Relaxed structures: Fm-3m Co2MnGa(100) on Pm-3m TmMg(100)

4 cells of Co2MnGa(100) on 5 of TmMg(100), with [01-1] along [012]; the film is strained by +4.4% and +4.4% in the plane and −4.8% along its normal. The learned potential PET-MAD placed the film on the substrate, for up to three pairs of terminations. DFT then relaxed up to 6 Å on each side of the interface, with the rest of the substrate held and the rest of the film rigid, and the same atoms of each slab alone.

The strained slab of Fm-3m Co2MnGa(100) alone (40 Co, 20 Ga and 20 Mn atoms), relaxed in r2SCAN+rVV10:
80
Lattice="3.7361 7.4722 0 -7.4722 3.7361 0 0 0 25.6" pbc="T T F"
Co -0.582 1.347 6.497
Co -5.308 5.999 6.5
Co -2.45 6.951 6.497
Co 0.296 7.867 6.5
Co -4.325 3.236 6.553
Co -1.583 4.151 6.553
Co 1.28 5.104 6.553
Co -3.451 9.755 6.553
Ga -2.458 2.213 8.041
Mn 0.326 3.195 8.031
Ga -6.244 4.226 8.037
Mn -3.437 5.147 8.037
Ga -0.64 6.093 8.037
Mn 2.167 7.016 8.037
Ga -4.326 7.817 8.041
Mn -1.542 8.799 8.031
Co -4.346 3.231 9.331
Co -1.56 4.16 9.331
Co 1.258 5.099 9.331
Co -3.428 9.764 9.331
Co -0.611 1.365 9.406
Co -5.297 6.03 9.405
Co -2.479 6.97 9.406
Co 0.307 7.898 9.405
Mn -6.218 4.151 10.749
Mn -0.614 6.019 10.749
Mn -2.49 2.304 10.751
Ga 0.31 3.246 10.765
Ga -3.418 5.091 10.765
Ga 2.186 6.959 10.765
Mn -4.358 7.909 10.751
Ga -1.558 8.851 10.765
Co -0.62 1.365 12.127
Co -4.356 3.233 12.127
Co -1.554 4.167 12.127
Co 1.249 5.101 12.127
Co -5.29 6.035 12.127
Co -2.488 6.969 12.127
Co 0.314 7.903 12.127
Co -3.422 9.771 12.127
Ga -2.488 2.299 13.473
Mn 0.315 3.233 13.473
Ga -6.224 4.167 13.473
Mn -3.422 5.101 13.473
Ga -0.62 6.035 13.473
Mn 2.183 6.969 13.473
Ga -4.356 7.903 13.473
Mn -1.554 8.837 13.473
Co -0.62 1.365 14.82
Co -4.356 3.233 14.82
Co -1.554 4.167 14.82
Co 1.249 5.101 14.82
Co -5.29 6.035 14.82
Co -2.488 6.969 14.82
Co 0.314 7.903 14.82
Co -3.422 9.771 14.82
Mn -2.488 2.299 16.167
Ga 0.315 3.233 16.167
Mn -6.224 4.167 16.167
Ga -3.422 5.101 16.167
Mn -0.62 6.035 16.167
Ga 2.183 6.969 16.167
Mn -4.356 7.903 16.167
Ga -1.554 8.837 16.167
Co -0.62 1.365 17.514
Co -4.356 3.233 17.514
Co -1.554 4.167 17.514
Co 1.249 5.101 17.514
Co -5.29 6.035 17.514
Co -2.488 6.969 17.514
Co 0.314 7.903 17.514
Co -3.422 9.771 17.514
Ga -2.488 2.299 18.861
Mn 0.315 3.233 18.861
Ga -6.224 4.167 18.861
Mn -3.422 5.101 18.861
Ga -0.62 6.035 18.861
Mn 2.183 6.969 18.861
Ga -4.356 7.903 18.861
Mn -1.554 8.837 18.861

The strained slab of Fm-3m Co2MnGa(100) alone (40 Co, 20 Ga and 20 Mn atoms), relaxed in r2SCAN+rVV10:
80
Lattice="3.7361 7.4722 0 -7.4722 3.7361 0 0 0 25.6" pbc="T T F"
Mn -2.133 3.853 6.672
Mn -5.869 5.721 6.672
Mn -0.265 7.589 6.672
Mn -4.001 9.457 6.672
Ga -1.199 1.052 6.789
Ga -4.935 2.92 6.789
Ga 0.669 4.788 6.789
Ga -3.067 6.656 6.789
Co -3.067 1.985 8.005
Co -0.265 2.919 8.005
Co -6.804 3.853 8.005
Co -4.001 4.787 8.005
Co -1.199 5.721 8.005
Co 1.603 6.655 8.005
Co -4.936 7.589 8.005
Co -2.133 8.523 8.005
Mn -1.199 1.051 9.431
Mn -4.935 2.919 9.431
Ga -2.133 3.853 9.412
Mn 0.669 4.787 9.431
Ga -5.869 5.721 9.412
Mn -3.067 6.655 9.431
Ga -0.265 7.589 9.412
Ga -4.001 9.457 9.412
Co -3.067 1.985 10.757
Co -0.265 2.919 10.757
Co -6.803 3.853 10.757
Co -4.001 4.787 10.757
Co -1.199 5.721 10.757
Co 1.603 6.655 10.757
Co -4.935 7.589 10.757
Co -2.133 8.523 10.757
Ga -1.199 1.051 12.127
Ga -4.935 2.919 12.127
Mn -2.133 3.853 12.127
Ga 0.669 4.787 12.127
Mn -5.869 5.721 12.127
Ga -3.067 6.655 12.127
Mn -0.265 7.589 12.127
Mn -4.001 9.457 12.127
Co -3.067 1.985 13.473
Co -0.265 2.919 13.473
Co -6.803 3.853 13.473
Co -4.001 4.787 13.473
Co -1.199 5.721 13.473
Co 1.603 6.655 13.473
Co -4.935 7.589 13.473
Co -2.133 8.523 13.473
Mn -1.199 1.051 14.82
Mn -4.935 2.919 14.82
Ga -2.133 3.853 14.82
Mn 0.669 4.787 14.82
Ga -5.869 5.721 14.82
Mn -3.067 6.655 14.82
Ga -0.265 7.589 14.82
Ga -4.001 9.457 14.82
Co -3.067 1.985 16.167
Co -0.265 2.919 16.167
Co -6.803 3.853 16.167
Co -4.001 4.787 16.167
Co -1.199 5.721 16.167
Co 1.603 6.655 16.167
Co -4.935 7.589 16.167
Co -2.133 8.523 16.167
Ga -1.199 1.051 17.514
Ga -4.935 2.919 17.514
Mn -2.133 3.853 17.514
Ga 0.669 4.787 17.514
Mn -5.869 5.721 17.514
Ga -3.067 6.655 17.514
Mn -0.265 7.589 17.514
Mn -4.001 9.457 17.514
Co -3.067 1.985 18.861
Co -0.265 2.919 18.861
Co -6.803 3.853 18.861
Co -4.001 4.787 18.861
Co -1.199 5.721 18.861
Co 1.603 6.655 18.861
Co -4.935 7.589 18.861
Co -2.133 8.523 18.861
